Relaxed structures from a DFT study of WHF5 adsorbed on W(110)

They can include metastable forms and reference structures, such as a clean host or a free molecule. Learned potentials proposed many of the starting structures, and made any amorphous part.

A slab (F5HW65), relaxed in rev-vdW-DF2 with the first 32 atoms held:
71
Lattice="10.9878 0 0 -3.6626 10.3594 0 0 0 25" pbc="T T F"
W 0 0 6
W 2.747 0 6
W 5.494 0 6
W 8.241 0 6
W -0.916 2.59 6
W 1.831 2.59 6
W 4.578 2.59 6
W 7.325 2.59 6
W -1.831 5.18 6
W 0.916 5.18 6
W 3.663 5.18 6
W 6.41 5.18 6
W -2.747 7.769 6
W 0 7.769 6
W 2.747 7.769 6
W 5.494 7.769 6
W 0.916 1.295 8.243
W 3.663 1.295 8.243
W 6.41 1.295 8.243
W 9.156 1.295 8.243
W 0 3.885 8.243
W 2.747 3.885 8.243
W 5.494 3.885 8.243
W 8.241 3.885 8.243
W -0.916 6.475 8.243
W 1.831 6.475 8.243
W 4.578 6.475 8.243
W 7.325 6.475 8.243
W -1.831 9.064 8.243
W 0.916 9.064 8.243
W 3.663 9.064 8.243
W 6.41 9.064 8.243
W 2.728 0.012 10.498
W 5.471 0.018 10.496
W 8.223 0.005 10.481
W -0.9 2.576 10.499
W 1.83 2.59 10.49
W 4.563 2.603 10.498
W 7.325 2.59 10.486
W -1.807 5.163 10.496
W 0.931 5.171 10.498
W 3.685 5.206 10.462
W 6.425 5.176 10.483
W -2.738 7.755 10.483
W -0.002 7.771 10.485
W 2.739 7.784 10.489
W 5.496 7.768 10.496
W 7.304 10.333 10.462
W 9.091 1.267 12.634
W 5.553 3.902 12.638
W 8.256 3.876 12.648
W -0.903 6.47 12.649
W 1.81 6.544 12.644
W 4.619 6.487 12.633
W -1.833 9.008 12.639
W 6.397 9.033 12.622
W 0.879 9.097 12.646
W 0.84 1.201 12.694
W 6.386 1.293 12.65
W 2.818 3.979 12.689
W 7.34 6.463 12.658
W 3.637 9.081 12.682
W 3.61 1.337 12.772
W 0.05 3.854 12.765
H 3.341 7.384 13.764
W 1.826 2.598 14.75
F 0.673 0.975 14.897
F 3.461 1.442 14.946
F 0.192 3.756 14.939
F 2.977 4.22 14.892
F 1.822 2.599 16.675

A slab (F5HW65), relaxed in rev-vdW-DF2 with the first 32 atoms held:
71
Lattice="10.9878 0 0 -3.6626 10.3594 0 0 0 25" pbc="T T F"
W 0 0 6
W 2.747 0 6
W 5.494 0 6
W 8.241 0 6
W -0.916 2.59 6
W 1.831 2.59 6
W 4.578 2.59 6
W 7.325 2.59 6
W -1.831 5.18 6
W 0.916 5.18 6
W 3.663 5.18 6
W 6.41 5.18 6
W -2.747 7.769 6
W 0 7.769 6
W 2.747 7.769 6
W 5.494 7.769 6
W 0.916 1.295 8.243
W 3.663 1.295 8.243
W 6.41 1.295 8.243
W 9.156 1.295 8.243
W 0 3.885 8.243
W 2.747 3.885 8.243
W 5.494 3.885 8.243
W 8.241 3.885 8.243
W -0.916 6.475 8.243
W 1.831 6.475 8.243
W 4.578 6.475 8.243
W 7.325 6.475 8.243
W -1.831 9.064 8.243
W 0.916 9.064 8.243
W 3.663 9.064 8.243
W 6.41 9.064 8.243
W 5.468 0.012 10.505
W 8.21 0.022 10.492
W 10.966 0.002 10.485
W -0.916 2.59 10.48
W 1.85 2.568 10.508
W 4.58 2.589 10.508
W 7.305 2.61 10.505
W -1.81 5.179 10.482
W 0.944 5.16 10.49
W 3.689 5.17 10.508
W 6.437 5.217 10.453
W 0.008 7.75 10.482
W -2.747 7.77 10.488
W 2.747 7.77 10.48
W 5.485 7.789 10.485
W -0.941 10.322 10.453
W 0.838 1.262 12.637
W 9.133 1.309 12.65
W 8.325 3.916 12.637
W 7.356 6.523 12.629
W 4.584 6.559 12.637
W -1.867 9.019 12.629
W 0.914 8.974 12.637
W 3.642 9.082 12.65
W 3.53 1.067 12.718
W 0.018 3.874 12.651
W 2.726 3.9 12.745
W 5.665 4.086 12.718
W -0.891 6.457 12.661
W 1.848 6.462 12.651
W 6.384 9.083 12.661
W 6.379 1.317 12.761
H 4.286 2.797 12.968
W 4.623 2.558 14.765
F 3.423 0.961 14.916
F 6.259 1.402 14.933
F 2.993 3.711 14.942
F 5.729 4.221 14.917
F 4.704 2.498 16.674

A slab (F5HW65), relaxed in rev-vdW-DF2 with the first 32 atoms held:
71
Lattice="10.9878 0 0 -3.6626 10.3594 0 0 0 25" pbc="T T F"
W 0 0 6
W 2.747 0 6
W 5.494 0 6
W 8.241 0 6
W -0.916 2.59 6
W 1.831 2.59 6
W 4.578 2.59 6
W 7.325 2.59 6
W -1.831 5.18 6
W 0.916 5.18 6
W 3.663 5.18 6
W 6.41 5.18 6
W -2.747 7.769 6
W 0 7.769 6
W 2.747 7.769 6
W 5.494 7.769 6
W 0.916 1.295 8.243
W 3.663 1.295 8.243
W 6.41 1.295 8.243
W 9.156 1.295 8.243
W 0 3.885 8.243
W 2.747 3.885 8.243
W 5.494 3.885 8.243
W 8.241 3.885 8.243
W -0.916 6.475 8.243
W 1.831 6.475 8.243
W 4.578 6.475 8.243
W 7.325 6.475 8.243
W -1.831 9.064 8.243
W 0.916 9.064 8.243
W 3.663 9.064 8.243
W 6.41 9.064 8.243
W 5.493 0.005 10.485
W 1.806 2.589 10.478
W 4.569 2.597 10.491
W 7.32 2.595 10.492
W 10.062 2.59 10.485
W -1.815 5.166 10.498
W 0.927 5.168 10.505
W 3.662 5.202 10.481
W 6.418 5.175 10.483
W -2.744 7.767 10.488
W 0.013 7.763 10.489
W 2.745 7.773 10.481
W 5.498 7.769 10.492
W -0.914 10.357 10.481
W 4.577 10.358 10.494
W 7.324 10.353 10.494
W 0.916 1.281 12.626
W 3.652 1.268 12.639
W -0.935 6.486 12.623
W 4.608 6.512 12.633
W 0.917 9.08 12.635
W 3.658 9.082 12.648
W 6.403 1.29 12.658
W 9.149 1.286 12.652
W 2.742 3.91 12.715
W 5.491 3.866 12.668
W 8.231 3.87 12.65
W 1.854 6.493 12.747
W 7.328 6.465 12.651
W -1.83 9.059 12.653
W 6.414 9.061 12.66
W -0.006 3.88 12.78
H 3.96 3.851 14.081
F 0.352 3.983 14.824
F 1.545 6.522 14.857
W 2.329 4.685 15.241
F 3.867 5.57 15.798
F 2.794 3.065 16.026
F 1.254 4.98 16.781

A slab (F5HW65), relaxed in rev-vdW-DF2 with the first 32 atoms held:
71
Lattice="10.9878 0 0 -3.6626 10.3594 0 0 0 25" pbc="T T F"
W 0 0 6
W 2.747 0 6
W 5.494 0 6
W 8.241 0 6
W -0.916 2.59 6
W 1.831 2.59 6
W 4.578 2.59 6
W 7.325 2.59 6
W -1.831 5.18 6
W 0.916 5.18 6
W 3.663 5.18 6
W 6.41 5.18 6
W -2.747 7.769 6
W 0 7.769 6
W 2.747 7.769 6
W 5.494 7.769 6
W 0.916 1.295 8.243
W 3.663 1.295 8.243
W 6.41 1.295 8.243
W 9.156 1.295 8.243
W 0 3.885 8.243
W 2.747 3.885 8.243
W 5.494 3.885 8.243
W 8.241 3.885 8.243
W -0.916 6.475 8.243
W 1.831 6.475 8.243
W 4.578 6.475 8.243
W 7.325 6.475 8.243
W -1.831 9.064 8.243
W 0.916 9.064 8.243
W 3.663 9.064 8.243
W 6.41 9.064 8.243
W 2.728 0.006 10.488
W 5.468 0.018 10.484
W 8.231 0.001 10.5
W -0.907 2.579 10.504
W 1.83 2.588 10.477
W 4.562 2.606 10.493
W 7.334 2.588 10.486
W -1.81 5.162 10.497
W 0.935 5.172 10.498
W 3.688 5.217 10.451
W 6.43 5.173 10.485
W -0.003 7.77 10.485
W 2.735 7.785 10.488
W 5.499 7.768 10.5
W 8.239 7.759 10.485
W 7.298 10.334 10.482
W 6.377 1.298 12.638
W 5.553 3.898 12.642
W -0.913 6.464 12.648
W 4.591 6.487 12.62
W -1.833 9.012 12.637
W 3.583 9.046 12.637
W 0.893 9.077 12.646
W 0.885 1.231 12.679
W 9.071 1.28 12.688
W 8.263 3.864 12.653
W 2.818 3.991 12.687
W 1.82 6.52 12.652
W 7.326 6.478 12.658
W 6.438 9.026 12.682
W 3.626 1.313 12.754
W 0.035 3.863 12.758
F 5.688 10.2 14.284
H 2.983 4.201 14.544
W 1.906 2.692 14.681
F 0.739 1.001 14.854
F 3.49 1.439 14.898
F 0.194 3.761 14.903
F 2.059 2.916 16.584

A slab (F5HW65), relaxed in rev-vdW-DF2 with the first 32 atoms held:
71
Lattice="10.9878 0 0 -3.6626 10.3594 0 0 0 25" pbc="T T F"
W 0 0 6
W 2.747 0 6
W 5.494 0 6
W 8.241 0 6
W -0.916 2.59 6
W 1.831 2.59 6
W 4.578 2.59 6
W 7.325 2.59 6
W -1.831 5.18 6
W 0.916 5.18 6
W 3.663 5.18 6
W 6.41 5.18 6
W -2.747 7.769 6
W 0 7.769 6
W 2.747 7.769 6
W 5.494 7.769 6
W 0.916 1.295 8.243
W 3.663 1.295 8.243
W 6.41 1.295 8.243
W 9.156 1.295 8.243
W 0 3.885 8.243
W 2.747 3.885 8.243
W 5.494 3.885 8.243
W 8.241 3.885 8.243
W -0.916 6.475 8.243
W 1.831 6.475 8.243
W 4.578 6.475 8.243
W 7.325 6.475 8.243
W -1.831 9.064 8.243
W 0.916 9.064 8.243
W 3.663 9.064 8.243
W 6.41 9.064 8.243
W 2.733 0.004 10.49
W 5.476 0.013 10.494
W 8.23 0.001 10.486
W -0.9 2.576 10.496
W 1.827 2.591 10.508
W 4.57 2.614 10.486
W 7.326 2.588 10.484
W -1.809 5.162 10.491
W 0.931 5.173 10.495
W 3.675 5.203 10.467
W 6.422 5.176 10.487
W -2.743 7.759 10.484
W 0.004 7.767 10.482
W 2.739 7.782 10.488
W 5.497 7.772 10.496
W 7.314 10.346 10.479
W 9.113 1.267 12.635
W 5.536 3.893 12.648
W 8.252 3.871 12.643
W -0.904 6.453 12.641
W 1.819 6.534 12.64
W 4.6 6.498 12.618
W -1.833 9.023 12.626
W 6.396 9.044 12.639
W 0.88 1.23 12.716
W 3.632 1.279 12.728
W 6.391 1.292 12.655
W 2.821 3.941 12.704
W 7.338 6.462 12.656
W 0.907 9.067 12.662
W 3.654 9.073 12.656
W -0.004 3.872 12.765
H 3.154 1.071 14.513
F 0.276 3.633 14.775
F 2.609 4.633 14.797
F 0.858 1.159 14.883
W 2.217 2.635 14.934
F 3.929 2.709 15.73
F 1.616 2.886 16.733
